Relaxed structures from a DFT study of EtSH adsorbed on bare Cu(111)

They can include metastable forms and reference structures, such as a clean host or a free molecule. Learned potentials proposed many of the starting structures, and made any amorphous part.

A slab (C2Cu64H6S), relaxed in r2SCAN+rVV10 with the first 32 atoms held:
73
Lattice="10.07 0 0 -5.035 8.7209 0 0 0 27" pbc="T T F"
Cu 0 1.454 5
Cu 2.518 1.454 5
Cu 5.035 1.454 5
Cu 7.553 1.454 5
Cu -1.259 3.634 5
Cu 1.259 3.634 5
Cu 3.776 3.634 5
Cu 6.294 3.634 5
Cu -2.518 5.814 5
Cu 0 5.814 5
Cu 2.518 5.814 5
Cu 5.035 5.814 5
Cu -3.776 7.994 5
Cu -1.259 7.994 5
Cu 1.259 7.994 5
Cu 3.776 7.994 5
Cu 1.259 0.727 7.056
Cu 3.776 0.727 7.056
Cu 6.294 0.727 7.056
Cu 8.811 0.727 7.056
Cu 0 2.907 7.056
Cu 2.518 2.907 7.056
Cu 5.035 2.907 7.056
Cu 7.553 2.907 7.056
Cu -1.259 5.087 7.056
Cu 1.259 5.087 7.056
Cu 3.776 5.087 7.056
Cu 6.294 5.087 7.056
Cu -2.518 7.267 7.056
Cu 0 7.267 7.056
Cu 2.518 7.267 7.056
Cu 5.035 7.267 7.056
Cu 2.494 0.012 9.118
Cu 4.98 0.012 9.124
Cu 7.516 0.022 9.091
Cu 10.032 0.024 9.088
Cu 1.219 2.2 9.091
Cu 3.738 2.2 9.092
Cu 6.261 2.202 9.089
Cu 8.774 2.201 9.093
Cu -0.038 4.38 9.093
Cu 2.48 4.38 9.096
Cu 4.998 4.38 9.1
Cu 7.517 4.379 9.093
Cu -1.298 6.577 9.124
Cu 1.222 6.561 9.094
Cu 3.74 6.561 9.097
Cu 6.258 6.56 9.093
Cu -0.048 1.479 11.125
Cu 2.463 1.502 11.108
Cu 4.998 1.503 11.101
Cu 7.509 1.481 11.125
Cu -1.305 3.656 11.127
Cu 1.212 3.657 11.133
Cu 3.729 3.663 11.133
Cu 6.248 3.658 11.134
Cu -2.581 5.821 11.113
Cu -0.029 5.82 11.114
Cu 2.476 5.836 11.129
Cu 4.983 5.837 11.134
Cu -3.85 8.013 11.101
Cu 1.232 8.016 11.111
Cu 3.73 8.021 11.13
Cu -1.302 8.022 11.265
S -1.526 7.951 13.575
H 1.401 8.288 13.599
H 4.651 1.347 13.749
H -2.67 8.651 13.714
C 4.623 0.455 14.38
C 0.962 8.569 14.564
H 6.664 0.583 15.019
H 0.928 7.681 15.197
H 4.161 0.705 15.336

A slab (C2Cu64H6S), relaxed in r2SCAN+rVV10 with the first 32 atoms held:
73
Lattice="10.07 0 0 -5.035 8.7209 0 0 0 27" pbc="T T F"
Cu 0 1.454 5
Cu 2.518 1.454 5
Cu 5.035 1.454 5
Cu 7.553 1.454 5
Cu -1.259 3.634 5
Cu 1.259 3.634 5
Cu 3.776 3.634 5
Cu 6.294 3.634 5
Cu -2.518 5.814 5
Cu 0 5.814 5
Cu 2.518 5.814 5
Cu 5.035 5.814 5
Cu -3.776 7.994 5
Cu -1.259 7.994 5
Cu 1.259 7.994 5
Cu 3.776 7.994 5
Cu 1.259 0.727 7.056
Cu 3.776 0.727 7.056
Cu 6.294 0.727 7.056
Cu 8.811 0.727 7.056
Cu 0 2.907 7.056
Cu 2.518 2.907 7.056
Cu 5.035 2.907 7.056
Cu 7.553 2.907 7.056
Cu -1.259 5.087 7.056
Cu 1.259 5.087 7.056
Cu 3.776 5.087 7.056
Cu 6.294 5.087 7.056
Cu -2.518 7.267 7.056
Cu 0 7.267 7.056
Cu 2.518 7.267 7.056
Cu 5.035 7.267 7.056
Cu 2.478 0.021 9.089
Cu 4.998 0.022 9.093
Cu 7.518 0.021 9.091
Cu 10.034 0.022 9.093
Cu 1.222 2.199 9.09
Cu 3.738 2.202 9.097
Cu 6.256 2.201 9.098
Cu 8.777 2.2 9.092
Cu -0.038 4.397 9.122
Cu 2.481 4.381 9.092
Cu 4.998 4.383 9.096
Cu 7.518 4.383 9.098
Cu -1.28 6.553 9.123
Cu 1.207 6.554 9.121
Cu 3.739 6.563 9.091
Cu 6.255 6.565 9.09
Cu -0.044 1.477 11.129
Cu 2.471 1.48 11.133
Cu 4.986 1.486 11.132
Cu 7.507 1.482 11.129
Cu -1.317 3.639 11.113
Cu 1.229 3.64 11.108
Cu 3.734 3.658 11.133
Cu 6.241 3.659 11.131
Cu -2.592 5.843 11.109
Cu 2.494 5.836 11.113
Cu 4.987 5.842 11.132
Cu -3.824 8.024 11.128
Cu -1.315 8.044 11.11
Cu 1.22 8.041 11.106
Cu 3.735 8.022 11.123
Cu -0.038 5.846 11.259
S -0.276 5.58 13.535
H 1.529 8.008 13.453
H 0.913 5.091 13.946
H -0.931 7.798 13.947
C -0.195 7.168 14.456
C 1.175 7.806 14.471
H 6.17 0.039 15
H 1.911 7.167 14.962
H -0.559 6.956 15.462

A slab (C2Cu64H6S), relaxed in r2SCAN+rVV10 with the first 32 atoms held:
73
Lattice="10.07 0 0 -5.035 8.7209 0 0 0 27" pbc="T T F"
Cu 0 1.454 5
Cu 2.518 1.454 5
Cu 5.035 1.454 5
Cu 7.553 1.454 5
Cu -1.259 3.634 5
Cu 1.259 3.634 5
Cu 3.776 3.634 5
Cu 6.294 3.634 5
Cu -2.518 5.814 5
Cu 0 5.814 5
Cu 2.518 5.814 5
Cu 5.035 5.814 5
Cu -3.776 7.994 5
Cu -1.259 7.994 5
Cu 1.259 7.994 5
Cu 3.776 7.994 5
Cu 1.259 0.727 7.056
Cu 3.776 0.727 7.056
Cu 6.294 0.727 7.056
Cu 8.811 0.727 7.056
Cu 0 2.907 7.056
Cu 2.518 2.907 7.056
Cu 5.035 2.907 7.056
Cu 7.553 2.907 7.056
Cu -1.259 5.087 7.056
Cu 1.259 5.087 7.056
Cu 3.776 5.087 7.056
Cu 6.294 5.087 7.056
Cu -2.518 7.267 7.056
Cu 0 7.267 7.056
Cu 2.518 7.267 7.056
Cu 5.035 7.267 7.056
Cu 2.477 0.021 9.089
Cu 4.999 0.021 9.094
Cu 7.519 0.021 9.093
Cu 10.033 0.022 9.096
Cu 1.221 2.199 9.09
Cu 3.739 2.2 9.096
Cu 6.258 2.202 9.1
Cu 8.775 2.199 9.094
Cu -0.039 4.399 9.123
Cu 2.481 4.38 9.09
Cu 4.999 4.383 9.097
Cu 7.517 4.382 9.098
Cu -1.281 6.554 9.123
Cu 1.207 6.556 9.118
Cu 3.743 6.564 9.088
Cu 6.258 6.565 9.091
Cu -0.045 1.478 11.131
Cu 2.47 1.481 11.133
Cu 4.988 1.485 11.135
Cu 7.506 1.479 11.137
Cu -1.316 3.64 11.115
Cu 1.225 3.641 11.108
Cu 3.735 3.657 11.128
Cu 6.243 3.659 11.133
Cu -2.587 5.84 11.116
Cu 2.499 5.838 11.099
Cu 4.99 5.842 11.131
Cu -3.825 8.023 11.127
Cu -1.316 8.046 11.107
Cu 1.222 8.043 11.109
Cu 3.732 8.021 11.129
Cu -0.043 5.843 11.256
S -0.152 5.918 13.562
H 2.25 5.944 13.686
H -0.034 7.242 13.795
H 1.543 4.366 14.029
C 1.472 5.432 14.26
C 1.567 5.711 15.745
H 1.489 6.779 15.951
H 2.535 5.367 16.117
H 0.783 5.195 16.298

A slab (C2Cu64H6S), relaxed in r2SCAN+rVV10 with the first 32 atoms held:
73
Lattice="10.07 0 0 -5.035 8.7209 0 0 0 27" pbc="T T F"
Cu 0 1.454 5
Cu 2.518 1.454 5
Cu 5.035 1.454 5
Cu 7.553 1.454 5
Cu -1.259 3.634 5
Cu 1.259 3.634 5
Cu 3.776 3.634 5
Cu 6.294 3.634 5
Cu -2.518 5.814 5
Cu 0 5.814 5
Cu 2.518 5.814 5
Cu 5.035 5.814 5
Cu -3.776 7.994 5
Cu -1.259 7.994 5
Cu 1.259 7.994 5
Cu 3.776 7.994 5
Cu 1.259 0.727 7.056
Cu 3.776 0.727 7.056
Cu 6.294 0.727 7.056
Cu 8.811 0.727 7.056
Cu 0 2.907 7.056
Cu 2.518 2.907 7.056
Cu 5.035 2.907 7.056
Cu 7.553 2.907 7.056
Cu -1.259 5.087 7.056
Cu 1.259 5.087 7.056
Cu 3.776 5.087 7.056
Cu 6.294 5.087 7.056
Cu -2.518 7.267 7.056
Cu 0 7.267 7.056
Cu 2.518 7.267 7.056
Cu 5.035 7.267 7.056
Cu 2.478 0.021 9.088
Cu 5 0.022 9.093
Cu 7.518 0.022 9.095
Cu 10.032 0.022 9.094
Cu 1.221 2.199 9.091
Cu 3.74 2.201 9.098
Cu 6.257 2.202 9.101
Cu 8.776 2.199 9.094
Cu -0.037 4.398 9.12
Cu 2.482 4.383 9.094
Cu 4.999 4.383 9.097
Cu 7.517 4.381 9.092
Cu -1.28 6.554 9.122
Cu 1.207 6.555 9.124
Cu 3.74 6.564 9.093
Cu 6.255 6.566 9.088
Cu -0.045 1.479 11.129
Cu 2.47 1.48 11.133
Cu 4.988 1.486 11.135
Cu 7.508 1.483 11.138
Cu -1.32 3.644 11.11
Cu 1.229 3.641 11.108
Cu 3.736 3.658 11.131
Cu 6.244 3.66 11.136
Cu -2.592 5.838 11.101
Cu 2.496 5.837 11.115
Cu 4.989 5.843 11.132
Cu -3.825 8.024 11.122
Cu -1.311 8.047 11.106
Cu 1.219 8.046 11.114
Cu 3.732 8.023 11.127
Cu -0.049 5.84 11.257
S 0.049 5.78 13.564
H -2.33 6.1 13.717
H -0.272 4.495 13.823
H -1.404 7.578 13.964
C -1.478 6.526 14.254
C -1.581 6.346 15.753
H -1.645 5.29 16.02
H -2.485 6.839 16.117
H -0.723 6.779 16.266

A slab (C2Cu64H6S), relaxed in rev-vdW-DF2 with the first 32 atoms held:
73
Lattice="10.204 0 0 -5.102 8.8369 0 0 0 27.3591" pbc="T T F"
Cu 0 1.473 5.066
Cu 2.551 1.473 5.066
Cu 5.102 1.473 5.066
Cu 7.653 1.473 5.066
Cu -1.276 3.682 5.066
Cu 1.276 3.682 5.066
Cu 3.826 3.682 5.066
Cu 6.378 3.682 5.066
Cu -2.551 5.891 5.066
Cu 0 5.891 5.066
Cu 2.551 5.891 5.066
Cu 5.102 5.891 5.066
Cu -3.826 8.1 5.066
Cu -1.276 8.1 5.066
Cu 1.276 8.1 5.066
Cu 3.826 8.1 5.066
Cu 1.276 0.737 7.15
Cu 3.826 0.737 7.15
Cu 6.378 0.737 7.15
Cu 8.928 0.737 7.15
Cu 0 2.946 7.15
Cu 2.551 2.946 7.15
Cu 5.102 2.946 7.15
Cu 7.653 2.946 7.15
Cu -1.276 5.155 7.15
Cu 1.276 5.155 7.15
Cu 3.826 5.155 7.15
Cu 6.378 5.155 7.15
Cu -2.551 7.364 7.15
Cu 0 7.364 7.15
Cu 2.552 7.364 7.15
Cu 5.102 7.364 7.15
Cu 2.531 0.011 9.237
Cu 5.05 0.011 9.242
Cu 7.62 0.021 9.208
Cu 10.169 0.023 9.206
Cu 1.239 2.228 9.209
Cu 3.792 2.229 9.209
Cu 6.348 2.231 9.206
Cu 8.895 2.23 9.213
Cu -0.035 4.437 9.211
Cu 2.516 4.437 9.215
Cu 5.068 4.438 9.218
Cu 7.621 4.436 9.212
Cu 1.242 6.646 9.21
Cu 3.793 6.647 9.216
Cu 6.345 6.646 9.211
Cu -1.311 6.665 9.245
Cu 5.072 1.522 11.246
Cu -3.894 8.118 11.248
Cu -0.042 1.496 11.275
Cu 2.503 1.52 11.253
Cu 7.615 1.498 11.272
Cu -1.315 3.703 11.277
Cu 1.234 3.703 11.283
Cu 3.785 3.709 11.282
Cu 6.338 3.706 11.283
Cu -2.607 5.898 11.261
Cu -0.024 5.896 11.261
Cu 2.515 5.911 11.278
Cu 5.056 5.913 11.283
Cu 1.256 8.12 11.254
Cu 3.786 8.126 11.278
Cu -1.311 8.128 11.415
S -1.54 8.079 13.764
H 1.419 8.197 13.788
H 2.471 0.045 13.879
H 4.87 1.282 13.916
C 4.77 0.395 14.562
C 0.996 8.522 14.755
H 6.823 0.374 15.212
H 0.894 7.638 15.4
H 4.323 0.692 15.522

A slab (C2Cu64H6S), relaxed in vdW-DF2 with the first 32 atoms held:
73
Lattice="10.6168 0 0 -5.3084 9.1944 0 0 0 28.4661" pbc="T T F"
Cu 0 1.533 5.271
Cu 2.655 1.533 5.271
Cu 5.308 1.533 5.271
Cu 7.963 1.533 5.271
Cu -1.327 3.831 5.271
Cu 1.327 3.831 5.271
Cu 3.981 3.831 5.271
Cu 6.636 3.831 5.271
Cu -2.655 6.13 5.271
Cu 0 6.13 5.271
Cu 2.655 6.13 5.271
Cu 5.308 6.13 5.271
Cu -3.981 8.428 5.271
Cu -1.327 8.428 5.271
Cu 1.327 8.428 5.271
Cu 3.981 8.428 5.271
Cu 1.327 0.766 7.439
Cu 3.981 0.766 7.439
Cu 6.636 0.766 7.439
Cu 9.289 0.766 7.439
Cu 0 3.065 7.439
Cu 2.655 3.065 7.439
Cu 5.308 3.065 7.439
Cu 7.963 3.065 7.439
Cu -1.327 5.363 7.439
Cu 1.327 5.363 7.439
Cu 3.981 5.363 7.439
Cu 6.636 5.363 7.439
Cu -2.655 7.662 7.439
Cu 0 7.662 7.439
Cu 2.655 7.662 7.439
Cu 5.308 7.662 7.439
Cu 2.646 0.004 9.617
Cu 5.263 0.003 9.621
Cu 7.94 0.016 9.575
Cu 10.591 0.018 9.575
Cu 1.298 2.312 9.577
Cu 3.956 2.313 9.577
Cu 6.616 2.314 9.575
Cu 9.266 2.314 9.585
Cu -0.026 4.609 9.579
Cu 2.629 4.611 9.586
Cu 5.283 4.612 9.588
Cu 7.941 4.609 9.58
Cu -1.354 6.931 9.625
Cu 1.303 6.909 9.578
Cu 3.957 6.91 9.586
Cu 6.612 6.908 9.58
Cu -0.026 1.547 11.74
Cu 7.942 1.548 11.737
Cu 2.62 1.575 11.71
Cu 5.294 1.576 11.704
Cu -1.351 3.842 11.741
Cu 1.301 3.843 11.747
Cu 6.612 3.845 11.744
Cu 3.955 3.851 11.745
Cu -2.697 6.123 11.719
Cu -0.006 6.121 11.717
Cu 2.635 6.141 11.743
Cu 5.277 6.142 11.746
Cu -4.037 8.436 11.707
Cu 1.328 8.439 11.709
Cu 3.956 8.445 11.743
Cu -1.345 8.445 11.904
S -1.518 8.366 14.487
H 1.457 8.662 14.522
H 5 1.294 14.553
H -2.65 9.097 14.591
C 4.95 0.445 15.237
C 1.021 9.013 15.461
H 7.006 0.569 15.877
H 4.497 0.762 16.175
H 0.969 8.171 16.154
